Relaxed structures from a DFT study of a Si vacancy near the interface of pseudomorphic Si0.5Ge0.5 on Si(001)

They can include metastable forms and reference structures, such as a clean host or a free molecule. Learned potentials proposed many of the starting structures, and made any amorphous part.

A periodic cell (Ge60Si179, charge -1, net moment 1 μB), relaxed in r2SCAN:
239
Lattice="12.174 0 0 0 12.174 0 0 0 33.1968" pbc="T T T"
Ge 7.918 0.602 0.692
Si 11.599 1.825 0.676
Si 3.052 3.029 0.732
Si 6.682 4.272 0.673
Ge 10.354 5.478 0.669
Ge 1.842 6.678 0.717
Si 5.473 7.971 0.691
Ge 9.126 9.169 0.703
Ge 0.638 10.319 0.7
Si 4.276 11.579 0.727
Ge 0.029 0.025 2.116
Si 3.655 1.211 2.117
Ge 7.254 2.457 2.113
Ge 11.001 3.633 2.104
Si 2.418 4.821 2.116
Ge 6.078 6.113 2.059
Ge 9.79 7.321 2.134
Si 1.233 8.502 2.128
Si 4.896 9.767 2.102
Si 8.485 10.966 2.131
Si 1.865 0.612 3.525
Si 5.447 1.792 3.525
Ge 9.131 3.043 3.528
Si 0.63 4.258 3.528
Ge 4.232 5.477 3.509
Ge 7.902 6.73 3.534
Si 11.64 7.88 3.526
Ge 3.06 9.149 3.519
Si 6.685 10.363 3.518
Ge 10.322 11.556 3.515
Si 0.025 6.063 4.9
Si 3.646 7.303 4.915
Si 7.284 8.56 4.908
Ge 10.991 9.698 4.918
Si 2.463 10.999 4.92
Si 6.077 12.17 4.911
Ge 9.724 1.21 4.999
Ge 1.223 2.425 4.954
Ge 4.86 3.617 4.954
Ge 8.497 4.871 4.973
Si 7.848 0.611 6.338
Ge 1.843 6.653 6.331
Ge 5.472 7.899 6.306
Ge 9.12 9.083 6.336
Si 4.263 11.592 6.294
Si 11.574 1.808 6.387
Si 3.035 3.05 6.38
Si 6.684 4.215 6.364
Ge 10.394 5.471 6.36
Ge 0.641 10.405 6.354
Si 7.258 2.408 7.729
Si 10.986 3.616 7.742
Ge 4.843 9.771 7.72
Ge 8.543 10.98 7.736
Si 0.002 0.029 7.801
Ge 3.651 1.209 7.765
Si 2.459 4.84 7.769
Ge 6.079 6.043 7.769
Si 9.715 7.268 7.774
Ge 1.193 8.507 7.766
Ge 9.122 3.004 9.096
Si 7.919 6.679 9.144
Si 1.813 0.607 9.183
Si 5.483 1.855 9.165
Ge 0.622 4.223 9.18
Si 4.245 5.431 9.172
Ge 11.513 7.878 9.214
Ge 3.026 9.142 9.204
Ge 6.695 10.357 9.167
Si 10.373 11.536 9.157
Ge 8.508 4.853 10.543
Ge 6.101 0.05 10.595
Ge 9.723 1.168 10.569
Si 1.253 2.399 10.6
Si 4.838 3.628 10.563
Si 0.012 6.041 10.604
Ge 3.654 7.249 10.603
Ge 7.309 8.485 10.582
Si 10.903 9.74 10.575
Si 2.39 10.987 10.568
Si 7.927 0.596 12.034
Ge 11.582 1.786 11.996
Si 3.051 3.028 11.977
Ge 6.671 4.207 11.994
Ge 10.348 5.441 12.005
Si 1.809 6.62 11.985
Si 5.488 7.87 11.988
Si 9.116 9.167 11.985
Ge 0.565 10.354 11.967
Ge 4.213 11.585 11.976
Si 3.641 1.238 13.378
Si 7.327 2.393 13.416
Si 2.424 4.827 13.376
Ge 6.068 6.077 13.444
Ge 9.687 7.322 13.391
Ge 1.201 8.467 13.357
Ge 4.898 9.713 13.367
Si 8.546 10.96 13.393
Si 12.113 12.138 13.425
Ge 10.912 3.582 13.49
Ge 1.799 0.608 14.741
Ge 5.478 1.808 14.81
Si 0.624 4.246 14.773
Si 4.208 5.442 14.799
Si 7.915 6.674 14.839
Ge 11.527 7.94 14.834
Ge 3.056 9.066 14.79
Ge 6.735 10.354 14.822
Si 10.322 11.522 14.829
Si 9.055 2.943 14.905
Ge 1.178 2.437 16.206
Si 4.849 3.66 16.184
Si 8.513 4.838 16.183
Ge 0.015 6.052 16.192
Si 3.668 7.248 16.196
Ge 2.395 10.936 16.177
Ge 7.407 8.525 16.289
Si 10.891 9.744 16.255
Si 6.069 12.155 16.251
Ge 9.59 1.04 16.38
Si 6.683 4.254 17.541
Si 4.22 11.568 17.538
Si 11.519 1.779 17.608
Si 3.051 3.048 17.57
Si 10.332 5.443 17.559
Si 1.855 6.697 17.573
Si 5.477 7.91 17.551
Si 0.564 10.346 17.563
Si 9.158 9.312 17.789
Si 7.705 0.314 17.922
Si 3.652 1.224 18.92
Si 7.267 2.416 18.925
Si 10.94 3.634 18.929
Si 2.449 4.874 18.928
Si 6.109 6.094 18.913
Si 9.789 7.324 18.87
Si 1.247 8.537 18.908
Si 4.92 9.784 18.879
Si 12.147 12.142 18.957
Si 6.898 10.665 19.879
Si 10.226 11.455 20.126
Si 7.956 6.748 20.234
Si 1.821 0.615 20.269
Si 5.446 1.895 20.3
Si 9.108 3.035 20.275
Si 0.609 4.262 20.268
Si 4.277 5.511 20.273
Si 11.599 7.91 20.27
Si 3.088 9.175 20.253
Si 7.397 8.732 21.404
Si 6.128 0.029 21.544
Si 9.747 1.149 21.549
Si 1.221 2.441 21.627
Si 8.535 4.904 21.609
Si 0.034 6.096 21.628
Si 3.689 7.355 21.61
Si 10.991 9.776 21.582
Si 2.462 10.98 21.623
Si 4.859 3.708 21.654
Si 7.929 0.631 22.946
Si 11.548 1.819 22.947
Si 5.573 8.032 22.856
Si 9.157 9.172 22.923
Si 4.311 11.588 22.94
Si 3.04 3.071 22.993
Si 6.717 4.302 22.979
Si 10.366 5.496 22.974
Si 1.864 6.724 22.978
Si 0.631 10.365 22.967
Si 0.015 0.017 24.325
Si 3.686 1.234 24.317
Si 7.329 2.457 24.32
Si 10.97 3.658 24.322
Si 2.452 4.901 24.346
Si 6.13 6.177 24.274
Si 9.747 7.34 24.307
Si 1.239 8.546 24.333
Si 4.909 9.77 24.306
Si 8.54 10.98 24.312
Si 1.85 0.629 25.677
Si 5.505 1.851 25.684
Si 9.149 3.061 25.692
Si 0.618 4.284 25.692
Si 4.303 5.533 25.66
Si 7.936 6.728 25.684
Si 11.574 7.941 25.682
Si 3.078 9.153 25.675
Si 6.722 10.371 25.684
Si 10.361 11.584 25.688
Si 6.107 0.021 27.049
Si 1.241 2.457 27.046
Si 4.901 3.691 27.031
Si 8.536 4.891 27.049
Si 3.673 7.33 27.046
Si 2.459 10.978 27.04
Si 9.757 1.235 27.057
Si 0.005 6.113 27.052
Si 7.322 8.545 27.054
Si 10.969 9.761 27.056
Si 7.927 0.625 28.419
Si 11.59 1.843 28.414
Si 3.071 3.076 28.4
Si 6.715 4.277 28.418
Si 10.359 5.496 28.419
Si 1.841 6.72 28.409
Si 5.495 7.927 28.413
Si 9.143 9.15 28.423
Si 0.632 10.369 28.406
Si 4.279 11.585 28.41
Si 0.029 0.018 29.778
Si 3.669 1.242 29.77
Si 7.314 2.445 29.787
Si 10.974 3.666 29.781
Si 2.453 4.892 29.774
Si 6.095 6.098 29.781
Si 9.742 7.318 29.785
Si 1.233 8.546 29.776
Si 4.882 9.752 29.77
Si 8.533 10.976 29.788
Si 9.146 3.049 31.144
Si 0.635 4.268 31.14
Si 7.912 6.707 31.149
Si 11.576 7.93 31.133
Si 3.063 9.146 31.143
Si 6.697 10.361 31.142
Si 10.372 11.585 31.137
Si 1.855 0.622 31.151
Si 5.48 1.841 31.153
Si 4.272 5.492 31.156
Si 6.066 0.001 32.508
Si 9.777 1.23 32.511
Si 1.246 2.445 32.522
Si 4.855 3.658 32.53
Si 8.496 4.863 32.499
Si 0.017 6.101 32.479
Si 3.678 7.329 32.514
Si 7.287 8.533 32.508
Si 10.967 9.756 32.491
Si 2.484 10.97 32.517

A periodic cell (Ge60Si179), relaxed in r2SCAN:
239
Lattice="12.174 0 0 0 12.174 0 0 0 33.1968" pbc="T T T"
Ge 7.9 0.594 0.697
Si 11.581 1.817 0.682
Si 3.037 3.022 0.736
Si 6.665 4.266 0.678
Ge 10.337 5.471 0.674
Ge 1.826 6.67 0.722
Si 5.457 7.964 0.693
Ge 9.108 9.162 0.708
Ge 0.619 10.309 0.706
Si 4.259 11.57 0.73
Ge 0.016 0.019 2.116
Si 3.644 1.206 2.116
Ge 7.241 2.452 2.112
Ge 10.988 3.628 2.104
Si 2.407 4.817 2.116
Ge 6.067 6.109 2.058
Ge 9.777 7.317 2.134
Si 1.22 8.496 2.129
Si 4.884 9.761 2.101
Si 8.471 10.961 2.131
Si 1.855 0.612 3.517
Si 5.436 1.791 3.52
Ge 9.118 3.041 3.523
Si 0.619 4.257 3.522
Ge 4.223 5.475 3.503
Ge 7.89 6.729 3.53
Si 11.627 7.88 3.521
Ge 3.049 9.147 3.513
Si 6.673 10.362 3.514
Ge 10.309 11.555 3.51
Ge 1.216 2.427 4.942
Ge 4.855 3.618 4.944
Si 0.017 6.064 4.889
Si 3.642 7.304 4.904
Si 7.277 8.562 4.899
Ge 10.984 9.7 4.908
Si 2.458 11.002 4.907
Si 6.07 12.172 4.902
Ge 9.715 1.21 4.989
Ge 8.488 4.872 4.964
Si 7.84 0.617 6.326
Ge 10.386 5.477 6.343
Ge 1.838 6.657 6.31
Ge 5.467 7.903 6.293
Ge 9.113 9.089 6.323
Ge 0.636 10.416 6.333
Si 4.256 11.595 6.28
Si 11.567 1.814 6.368
Si 3.029 3.054 6.364
Si 6.678 4.219 6.354
Ge 3.648 1.215 7.744
Si 7.256 2.414 7.717
Si 10.983 3.624 7.717
Si 2.455 4.847 7.746
Ge 1.198 8.519 7.731
Ge 4.845 9.776 7.702
Ge 8.54 10.99 7.718
Si 0 0.039 7.779
Ge 6.076 6.05 7.753
Si 9.712 7.276 7.754
Si 5.477 1.862 9.143
Ge 9.126 3.017 9.074
Si 4.239 5.441 9.148
Si 7.917 6.687 9.123
Ge 6.695 10.367 9.147
Si 10.371 11.553 9.13
Si 1.809 0.622 9.159
Ge 0.617 4.232 9.15
Ge 11.523 7.896 9.171
Ge 3.025 9.15 9.175
Ge 9.743 1.19 10.546
Si 4.828 3.638 10.533
Ge 8.512 4.864 10.52
Si 10.91 9.752 10.529
Si 2.396 10.999 10.53
Ge 6.108 0.062 10.571
Si 1.256 2.418 10.573
Si 0.019 6.065 10.554
Ge 3.648 7.26 10.575
Ge 7.308 8.493 10.557
Si 9.131 9.175 11.937
Ge 0.567 10.371 11.917
Ge 4.213 11.602 11.941
Si 7.942 0.625 11.995
Ge 11.601 1.811 11.983
Si 3.044 3.054 11.955
Ge 6.663 4.208 11.951
Ge 10.365 5.48 11.955
Si 1.804 6.626 11.953
Si 5.482 7.88 11.955
Si 3.646 1.26 13.341
Ge 1.172 8.477 13.3
Ge 4.88 9.723 13.325
Si 8.588 10.983 13.321
Si 7.331 2.414 13.382
Ge 10.953 3.652 13.437
Si 2.426 4.851 13.367
Ge 6.05 6.068 13.395
Ge 9.68 7.34 13.363
Si 12.162 12.147 13.392
Ge 1.841 0.611 14.739
Ge 3.016 9.061 14.73
Ge 6.765 10.387 14.709
Ge 5.469 1.825 14.774
Si 9.083 3.062 14.8
Si 0.642 4.272 14.783
Si 4.215 5.452 14.787
Si 7.887 6.666 14.777
Ge 11.526 7.947 14.809
Si 10.359 11.553 14.765
Ge 9.699 1.202 16.175
Ge 1.224 2.442 16.203
Si 4.857 3.668 16.18
Si 8.499 4.887 16.174
Ge 0.025 6.083 16.209
Si 3.666 7.284 16.165
Ge 7.288 8.516 16.161
Si 10.938 9.784 16.211
Ge 2.466 10.918 16.179
Si 6.065 12.133 16.166
Si 6.641 4.392 17.541
Si 5.331 8.266 17.514
Si 4.415 11.172 17.541
Si 7.828 0.612 17.566
Si 11.543 1.811 17.578
Si 3.116 2.927 17.578
Si 10.32 5.478 17.561
Si 1.899 6.684 17.583
Si 9.107 9.168 17.573
Si 0.616 10.324 17.574
Si 3.713 0.972 18.88
Si 7.243 2.497 18.893
Si 10.936 3.65 18.92
Si 2.485 4.81 18.919
Si 6.026 6.323 18.873
Si 9.79 7.346 18.912
Si 1.435 8.57 18.949
Si 8.278 10.911 18.95
Si 12.111 12.134 18.926
Si 1.817 0.556 20.258
Si 5.449 1.796 20.266
Si 9.091 3.049 20.263
Si 0.618 4.252 20.259
Si 4.285 5.518 20.271
Si 7.911 6.755 20.254
Si 11.674 7.945 20.26
Si 3.381 9.242 20.316
Si 6.329 10.248 20.312
Si 10.219 11.529 20.262
Si 9.701 1.211 21.62
Si 1.223 2.414 21.605
Si 4.864 3.655 21.609
Si 8.497 4.894 21.605
Si 0.018 6.091 21.619
Si 7.259 8.538 21.65
Si 10.945 9.737 21.618
Si 3.675 7.326 21.655
Si 2.456 10.946 21.657
Si 6.049 12.16 21.656
Si 7.898 0.592 22.998
Si 11.556 1.816 22.962
Si 3.035 3.055 22.977
Si 6.688 4.255 22.982
Si 10.338 5.487 22.963
Si 1.824 6.712 22.994
Si 5.484 7.884 23.044
Si 9.117 9.134 22.987
Si 0.597 10.344 22.988
Si 4.237 11.6 23.044
Si 12.165 0.005 24.345
Si 7.294 2.431 24.348
Si 10.948 3.652 24.325
Si 2.43 4.876 24.347
Si 9.726 7.299 24.343
Si 3.636 1.252 24.378
Si 6.085 6.058 24.381
Si 1.2 8.525 24.357
Si 4.861 9.741 24.364
Si 8.519 10.952 24.36
Si 1.807 0.624 25.718
Si 5.474 1.837 25.724
Si 9.129 3.039 25.701
Si 0.595 4.267 25.699
Si 4.248 5.467 25.725
Si 7.915 6.682 25.723
Si 11.547 7.913 25.714
Si 3.03 9.134 25.716
Si 6.689 10.344 25.72
Si 10.345 11.567 25.717
Si 6.079 0.001 27.074
Si 9.733 1.22 27.076
Si 1.201 2.448 27.076
Si 4.864 3.651 27.091
Si 8.524 4.857 27.08
Si 12.163 6.087 27.073
Si 3.638 7.303 27.073
Si 7.298 8.514 27.076
Si 10.946 9.74 27.079
Si 2.423 10.965 27.07
Si 7.903 0.61 28.435
Si 11.558 1.831 28.44
Si 3.032 3.045 28.44
Si 6.694 4.256 28.444
Si 10.344 5.472 28.442
Si 1.815 6.698 28.437
Si 5.467 7.905 28.43
Si 9.118 9.131 28.441
Si 0.603 10.353 28.433
Si 4.25 11.567 28.431
Si 0.002 0.004 29.798
Si 3.64 1.216 29.797
Si 7.293 2.427 29.807
Si 10.953 3.65 29.808
Si 2.431 4.874 29.8
Si 6.075 6.083 29.798
Si 9.724 7.301 29.798
Si 1.21 8.53 29.795
Si 4.859 9.734 29.783
Si 8.511 10.961 29.8
Si 11.554 7.917 31.147
Si 1.827 0.603 31.171
Si 5.457 1.826 31.166
Si 9.123 3.036 31.162
Si 0.614 4.253 31.161
Si 4.253 5.479 31.17
Si 7.893 6.696 31.16
Si 3.042 9.131 31.155
Si 6.676 10.348 31.15
Si 10.347 11.572 31.15
Si 9.759 1.219 32.522
Si 1.229 2.432 32.536
Si 4.839 3.647 32.539
Si 8.479 4.855 32.508
Si -0.001 6.09 32.491
Si 3.662 7.317 32.523
Si 7.271 8.524 32.514
Si 10.948 9.745 32.5
Si 2.464 10.955 32.529
Si 6.048 12.163 32.516

A periodic cell (Ge60Si179, charge +1, net moment 1 μB), relaxed in r2SCAN:
239
Lattice="12.174 0 0 0 12.174 0 0 0 33.1968" pbc="T T T"
Ge 7.916 0.603 0.693
Si 11.597 1.825 0.677
Si 3.051 3.029 0.733
Si 6.681 4.272 0.674
Ge 10.353 5.479 0.67
Ge 1.841 6.678 0.719
Si 5.472 7.971 0.692
Ge 9.125 9.169 0.704
Ge 0.636 10.319 0.702
Si 4.274 11.579 0.728
Ge 0.028 0.027 2.114
Si 3.655 1.212 2.116
Ge 7.253 2.458 2.111
Ge 11 3.634 2.102
Si 2.418 4.823 2.115
Ge 6.078 6.114 2.057
Ge 9.79 7.323 2.132
Si 1.233 8.504 2.127
Si 4.896 9.768 2.101
Si 8.484 10.967 2.129
Si 1.865 0.616 3.52
Si 5.448 1.796 3.52
Ge 9.13 3.046 3.523
Si 0.63 4.262 3.524
Ge 4.233 5.48 3.504
Ge 7.903 6.733 3.529
Si 11.64 7.884 3.521
Ge 3.061 9.153 3.514
Si 6.686 10.367 3.515
Ge 10.322 11.561 3.511
Si 6.08 0.001 4.905
Ge 1.223 2.43 4.947
Ge 4.861 3.622 4.946
Si 0.025 6.068 4.893
Si 3.648 7.308 4.906
Si 7.286 8.565 4.901
Ge 10.992 9.703 4.91
Si 2.465 11.005 4.913
Ge 9.725 1.216 4.992
Ge 8.497 4.875 4.966
Si 7.85 0.618 6.33
Ge 1.846 6.66 6.318
Ge 5.474 7.905 6.295
Ge 9.122 9.089 6.326
Ge 0.642 10.414 6.342
Si 4.266 11.599 6.285
Si 11.575 1.815 6.377
Si 3.036 3.056 6.369
Si 6.685 4.221 6.355
Ge 10.395 5.477 6.351
Si 7.26 2.417 7.72
Si 10.99 3.625 7.731
Ge 1.197 8.516 7.747
Ge 4.847 9.777 7.705
Ge 8.546 10.987 7.724
Si 0.004 0.037 7.788
Ge 3.654 1.218 7.753
Si 2.462 4.849 7.756
Ge 6.08 6.051 7.758
Si 9.717 7.276 7.762
Ge 9.127 3.012 9.081
Si 7.92 6.688 9.128
Ge 6.697 10.366 9.15
Si 10.377 11.544 9.142
Si 1.815 0.617 9.166
Si 5.485 1.865 9.152
Ge 0.628 4.233 9.166
Si 4.246 5.439 9.159
Ge 11.52 7.889 9.194
Ge 3.03 9.15 9.185
Ge 8.511 4.864 10.528
Si 2.395 10.996 10.544
Ge 6.105 0.058 10.577
Ge 9.729 1.178 10.552
Si 1.263 2.411 10.584
Si 4.836 3.639 10.55
Si 0.023 6.059 10.584
Ge 3.653 7.261 10.586
Ge 7.309 8.493 10.564
Si 10.909 9.748 10.556
Ge 0.574 10.363 11.943
Si 7.932 0.609 12.011
Ge 11.592 1.799 11.972
Si 3.056 3.038 11.969
Ge 6.675 4.214 11.973
Ge 10.359 5.454 11.976
Si 1.815 6.629 11.973
Si 5.49 7.876 11.967
Si 9.119 9.175 11.958
Ge 4.213 11.598 11.952
Ge 1.209 8.485 13.343
Ge 4.884 9.72 13.335
Si 3.651 1.244 13.366
Si 7.332 2.404 13.396
Si 2.431 4.839 13.366
Ge 6.059 6.081 13.423
Ge 9.687 7.335 13.369
Si 8.551 10.969 13.363
Si 12.138 12.154 13.395
Ge 10.932 3.607 13.459
Ge 1.814 0.614 14.733
Ge 5.49 1.814 14.796
Si 0.631 4.258 14.76
Si 4.214 5.442 14.792
Si 7.92 6.655 14.8
Ge 11.532 7.93 14.809
Ge 3.062 9.069 14.782
Ge 6.726 10.372 14.773
Si 10.336 11.55 14.776
Si 9.071 2.986 14.852
Ge 1.202 2.453 16.191
Si 4.859 3.658 16.177
Si 8.513 4.847 16.18
Ge 0.017 6.062 16.192
Si 3.661 7.246 16.186
Ge 7.329 8.514 16.217
Si 10.933 9.791 16.207
Ge 2.423 10.945 16.172
Si 6.089 12.151 16.234
Ge 9.643 1.1 16.3
Si 6.692 4.234 17.535
Si 10.331 5.454 17.547
Si 4.253 11.563 17.547
Si 11.534 1.818 17.579
Si 3.065 3.049 17.566
Si 1.857 6.695 17.574
Si 5.464 7.883 17.557
Si 9.17 9.147 17.593
Si 0.588 10.351 17.561
Si 7.809 0.366 17.799
Si 12.163 -0.001 18.919
Si 3.659 1.218 18.915
Si 7.291 2.393 18.92
Si 10.944 3.652 18.931
Si 2.452 4.87 18.927
Si 6.107 6.069 18.914
Si 9.774 7.315 18.915
Si 1.249 8.537 18.907
Si 4.919 9.76 18.884
Si 6.848 10.534 20.028
Si 1.829 0.616 20.276
Si 5.462 1.864 20.292
Si 9.113 3.047 20.273
Si 0.614 4.264 20.271
Si 4.277 5.492 20.279
Si 7.934 6.722 20.256
Si 11.608 7.909 20.275
Si 3.086 9.159 20.265
Si 10.356 11.543 20.264
Si 7.375 8.655 21.49
Si 6.128 0.017 21.574
Si 9.725 1.204 21.605
Si 1.221 2.44 21.63
Si 8.531 4.892 21.628
Si 0.029 6.09 21.637
Si 3.683 7.334 21.62
Si 10.976 9.741 21.618
Si 2.457 10.97 21.624
Si 4.869 3.682 21.651
Si 5.539 7.992 22.909
Si 7.918 0.62 22.984
Si 11.568 1.822 22.975
Si 3.046 3.058 22.995
Si 6.71 4.285 22.991
Si 10.364 5.489 22.985
Si 1.857 6.713 22.988
Si 9.145 9.151 22.967
Si 0.634 10.363 22.985
Si 4.298 11.573 22.959
Si 0.01 0.009 24.344
Si 3.679 1.227 24.329
Si 7.319 2.452 24.345
Si 10.964 3.657 24.34
Si 6.121 6.147 24.306
Si 9.748 7.321 24.335
Si 1.234 8.534 24.345
Si 4.898 9.759 24.328
Si 8.537 10.97 24.341
Si 2.45 4.888 24.351
Si 1.849 0.621 25.694
Si 5.495 1.841 25.702
Si 9.145 3.053 25.709
Si 0.62 4.275 25.703
Si 4.291 5.515 25.681
Si 7.93 6.714 25.703
Si 11.575 7.931 25.701
Si 3.067 9.147 25.693
Si 6.714 10.361 25.704
Si 10.359 11.576 25.709
Si 4.892 3.679 27.05
Si 6.101 0.013 27.064
Si 9.754 1.228 27.072
Si 1.237 2.45 27.059
Si 8.533 4.881 27.065
Si 0.005 6.102 27.064
Si 3.666 7.321 27.058
Si 7.317 8.535 27.068
Si 10.967 9.752 27.071
Si 2.453 10.97 27.056
Si 7.923 0.619 28.43
Si 11.587 1.837 28.426
Si 3.065 3.067 28.416
Si 6.71 4.269 28.43
Si 10.357 5.489 28.43
Si 1.838 6.712 28.422
Si 5.489 7.92 28.423
Si 9.139 9.143 28.434
Si 0.628 10.364 28.421
Si 4.274 11.579 28.424
Si 0.026 0.014 29.789
Si 3.665 1.235 29.781
Si 7.311 2.44 29.797
Si 10.972 3.661 29.791
Si 2.45 4.887 29.786
Si 6.091 6.093 29.789
Si 9.741 7.312 29.793
Si 1.23 8.541 29.785
Si 4.879 9.746 29.779
Si 8.53 10.971 29.796
Si 0.632 4.264 31.149
Si 11.573 7.927 31.14
Si 6.695 10.357 31.148
Si 10.369 11.582 31.143
Si 1.851 0.619 31.16
Si 5.477 1.837 31.16
Si 9.144 3.046 31.15
Si 4.27 5.489 31.163
Si 7.909 6.704 31.154
Si 3.06 9.142 31.15
Si 9.775 1.228 32.516
Si 1.245 2.443 32.528
Si 4.854 3.655 32.534
Si 8.495 4.862 32.502
Si 0.015 6.099 32.483
Si 3.676 7.326 32.519
Si 7.286 8.531 32.511
Si 10.965 9.754 32.495
Si 2.481 10.967 32.522
Si 6.064 12.173 32.512
